Relaxed surfaces of TaCuSi (I4/mmm)

Miller indices refer to the conventional cell with roughly a = 3.6 Å, c = 26.2 Å. A slab's termination, or an adsorbate's site, needn't be the most stable one. Unless it was free, the lattice is the bulk crystal's, which may come from another functional.

A (001) slab (4 Cu, 4 Si and 4 Ta atoms), relaxed in r2SCAN with the first 5 atoms held:
12
Lattice="3.5553 0 0 0 3.5553 0 0 0 26.3808" pbc="T T F"
Ta 0 0 11.619
Si 1.778 1.778 12.408
Cu 1.778 0 13.991
Cu 0 1.778 13.991
Si 0 0 15.575
Cu 1.778 0 7.504
Cu 0 1.778 7.504
Si 0 0 9.024
Ta 1.778 1.778 9.797
Ta 1.778 1.778 16.377
Ta 0 0 18.166
Si 1.778 1.778 19.003

A (114) slab (20 Cu, 20 Si and 20 Ta atoms), relaxed in r2SCAN:
60
Lattice="5.0279 0 0 2.5139 14.0155 0 0 0 25.4968" pbc="T T F"
Si 2.514 0.7 7.346
Si 5.028 7.681 7.384
Ta 5.028 1.293 7.971
Cu 1.283 5.737 7.987
Cu 3.745 5.737 7.987
Ta 2.514 8.28 7.984
Cu 3.814 12.748 8
Cu 6.242 12.748 8
Si 2.514 10.795 8.297
Si 5.028 3.808 8.379
Ta 2.514 2.984 8.505
Ta 5.028 9.997 8.51
Si 2.514 6.625 9.843
Si 2.514 13.66 9.822
Ta 2.514 0.418 10.101
Ta 5.028 7.454 10.108
Cu 1.229 4.74 10.371
Cu 3.799 4.74 10.371
Cu 3.764 11.751 10.355
Cu 6.292 11.751 10.355
Ta 5.028 2.112 10.684
Ta 2.514 9.142 10.694
Si 2.514 2.848 11.034
Si 5.028 9.848 11.028
Si 5.028 5.783 12.149
Si 5.028 12.8 12.148
Ta 2.514 13.495 12.437
Ta 2.514 6.523 12.459
Cu 1.255 3.851 12.748
Cu 3.773 3.851 12.748
Cu 3.771 10.859 12.748
Cu 6.285 10.859 12.748
Ta 2.514 1.18 13.038
Ta 5.028 8.223 13.06
Si 5.028 1.919 13.348
Si 2.514 8.919 13.349
Si 2.514 4.855 14.462
Si 2.514 11.87 14.469
Ta 5.028 5.591 14.813
Ta 5.028 12.576 14.803
Cu 1.229 2.963 15.126
Cu 3.799 2.963 15.126
Cu 3.778 9.967 15.142
Cu 6.277 9.967 15.142
Ta 5.028 0.249 15.389
Ta 2.514 7.284 15.395
Si 2.514 1.077 15.653
Si 5.028 8.058 15.675
Ta 2.514 4.719 16.992
Ta 2.514 11.721 16.986
Si 5.028 3.895 17.118
Si 5.028 10.923 17.2
Cu 1.283 1.966 17.51
Cu 3.745 1.966 17.51
Ta 5.028 6.41 17.526
Cu 3.728 8.97 17.497
Cu 6.328 8.97 17.497
Ta 5.028 13.438 17.513
Si 5.028 0.021 18.113
Si 2.514 7.003 18.15

A (110) slab (20 Cu, 20 Si and 20 Ta atoms), relaxed in r2SCAN:
60
Lattice="5.0279 0 0 -2.5139 13.0826 0 0 0 27.4697" pbc="T T F"
Si 0 1.613 7.314
Si 2.514 4.944 7.367
Ta 2.514 2.41 7.675
Ta 0 4.13 7.732
Cu -1.234 6.519 8.639
Cu 1.234 6.519 8.639
Cu 1.209 0.033 8.654
Cu 3.819 0.033 8.654
Si 0 11.389 9.616
Si 2.514 8.199 9.679
Si 2.514 1.537 10.005
Ta 0 2.378 10.011
Ta 2.514 4.137 10.014
Si 0 5.028 10.051
Ta 0 8.892 10.08
Ta 2.514 10.74 10.082
Cu 1.291 6.583 11.211
Cu 3.736 6.583 11.211
Cu -1.247 13.039 11.199
Cu 1.247 13.039 11.199
Ta 2.514 8.922 12.419
Ta 0 10.726 12.42
Si 0 1.596 12.492
Ta 2.514 2.344 12.492
Ta 0 4.155 12.523
Si 2.514 4.954 12.499
Si 0 8.11 12.485
Si 2.514 11.497 12.491
Cu 1.257 0 13.735
Cu 3.771 0 13.735
Cu -1.256 6.541 13.735
Cu 1.256 6.541 13.735
Ta 0 8.928 14.947
Si 2.514 1.586 14.978
Ta 0 2.357 15.05
Si 0 4.973 14.985
Si 2.514 8.129 14.971
Ta 2.514 10.738 14.978
Si 0 11.487 14.977
Ta 2.514 4.16 15.05
Cu 1.247 0.044 16.271
Cu 3.781 0.044 16.271
Cu 1.291 6.5 16.259
Cu 3.736 6.5 16.259
Ta 2.514 2.342 17.388
Ta 0 4.19 17.39
Si 0 8.055 17.419
Ta 2.514 8.946 17.455
Ta 0 10.705 17.458
Si 2.514 11.546 17.464
Si 2.514 4.884 17.791
Si 0 1.694 17.854
Cu -1.234 6.564 18.83
Cu 1.234 6.564 18.83
Cu -1.209 13.05 18.815
Cu 1.209 13.05 18.815
Ta 0 8.952 19.737
Ta 2.514 10.673 19.794
Si 2.514 8.138 20.103
Si 0 11.47 20.156

A (112) slab (20 Cu, 20 Si and 20 Ta atoms), relaxed in r2SCAN with the first 21 atoms held:
60
Lattice="5.0279 0 0 0 13.3219 0 0 0 26.9416" pbc="T T F"
Si 0 7.03 11.452
Ta 2.514 7.805 11.601
Ta 0 9.587 11.943
Si 2.514 10.326 12.085
Cu 1.257 5.238 12.388
Cu 3.771 5.238 12.388
Si 2.514 0.15 12.69
Ta 0 0.889 12.832
Ta 2.514 2.671 13.174
Si 0 3.445 13.323
Cu 1.257 11.662 13.622
Cu 3.771 11.662 13.622
Si 2.514 6.556 13.921
Ta 0 7.33 14.07
Ta 2.514 9.113 14.412
Si 0 9.851 14.554
Cu 1.257 4.763 14.856
Cu 3.771 4.763 14.856
Si 0 12.997 15.159
Ta 2.514 0.414 15.301
Ta 0 2.196 15.643
Si 2.514 1.131 7.635
Cu 1.259 6.19 7.551
Cu 3.769 6.19 7.551
Ta 0 1.813 8.126
Si 0 4.332 8.082
Ta 2.514 3.576 8.376
Cu 1.301 12.653 8.631
Cu 3.727 12.653 8.631
Si 2.514 7.706 8.764
Ta 0 8.278 9.276
Si 0 10.808 9.275
Ta 2.514 10.108 9.6
Cu 1.258 5.717 9.918
Cu 3.77 5.717 9.918
Si 0 0.566 10.254
Ta 2.514 1.39 10.387
Ta 0 3.136 10.675
Si 2.514 3.951 10.882
Cu 1.246 12.112 11.131
Cu 3.782 12.112 11.131
Si 2.514 3.038 15.78
Cu 1.267 11.21 16.125
Cu 3.761 11.21 16.125
Si 0 5.987 16.358
Ta 2.514 6.85 16.523
Ta 0 8.573 16.848
Si 2.514 9.42 16.995
Cu 1.255 4.233 17.521
Cu 3.773 4.233 17.521
Ta 0 13.228 17.661
Ta 2.514 1.679 17.863
Si 2.514 12.493 17.985
Si 0 2.374 18.356
Cu 1.214 10.642 18.618
Cu 3.814 10.642 18.618
Ta 0 6.477 18.811
Si 2.514 5.613 18.996
Ta 2.514 8.151 19.132
Si 0 8.871 19.626

A (116) slab (20 Cu, 20 Si and 20 Ta atoms), relaxed in r2SCAN with the first 22 atoms held:
60
Lattice="5.0279 0 0 0 15.1008 0 0 0 26.3678" pbc="T T F"
Ta 2.514 7.722 11.102
Si 0 3.039 11.304
Si 0 13.977 11.806
Ta 0 9.295 12.008
Cu 1.257 11.962 12.095
Cu 3.771 11.962 12.095
Ta 2.514 14.629 12.182
Si 2.514 9.946 12.384
Si 2.514 5.784 12.886
Ta 0 1.101 13.088
Cu 1.257 3.784 13.184
Cu 3.771 3.784 13.184
Ta 0 6.467 13.28
Si 2.514 1.784 13.482
Si 2.514 12.722 13.984
Ta 2.514 8.039 14.186
Cu 1.257 10.706 14.273
Cu 3.771 10.706 14.273
Ta 0 13.374 14.36
Si 0 8.691 14.562
Si 0 4.528 15.064
Ta 2.514 14.946 15.266
Si 0 1.591 7.297
Cu 1.21 14.725 7.806
Cu 3.818 14.725 7.806
Ta 2.514 2.03 8.08
Si 2.514 8.389 8.459
Cu 1.226 6.376 8.746
Cu 3.802 6.376 8.746
Ta 0 3.616 8.843
Si 2.514 4.435 8.873
Ta 0 8.862 9.158
Si 2.514 0.055 9.667
Cu 1.269 13.193 9.838
Cu 3.759 13.193 9.838
Ta 2.514 10.5 9.938
Si 0 11.243 9.918
Ta 0 0.795 10.06
Si 0 6.951 10.727
Ta 2.514 2.377 10.872
Cu 1.286 5.02 10.978
Cu 3.742 5.02 10.978
Cu 1.285 2.533 15.374
Cu 3.743 2.533 15.374
Ta 2.514 5.198 15.503
Si 0 0.608 15.64
Ta 0 6.779 16.392
Cu 1.291 9.464 16.44
Cu 3.737 9.464 16.44
Ta 2.514 12.14 16.424
Si 0 11.394 16.481
Si 2.514 7.549 16.814
Ta 0 13.797 17.213
Si 2.514 3.124 17.486
Ta 0 3.845 17.488
Cu 1.226 1.176 17.624
Cu 3.802 1.176 17.624
Si 2.514 14.257 17.896
Ta 2.514 5.539 18.257
Si 0 5.886 18.944
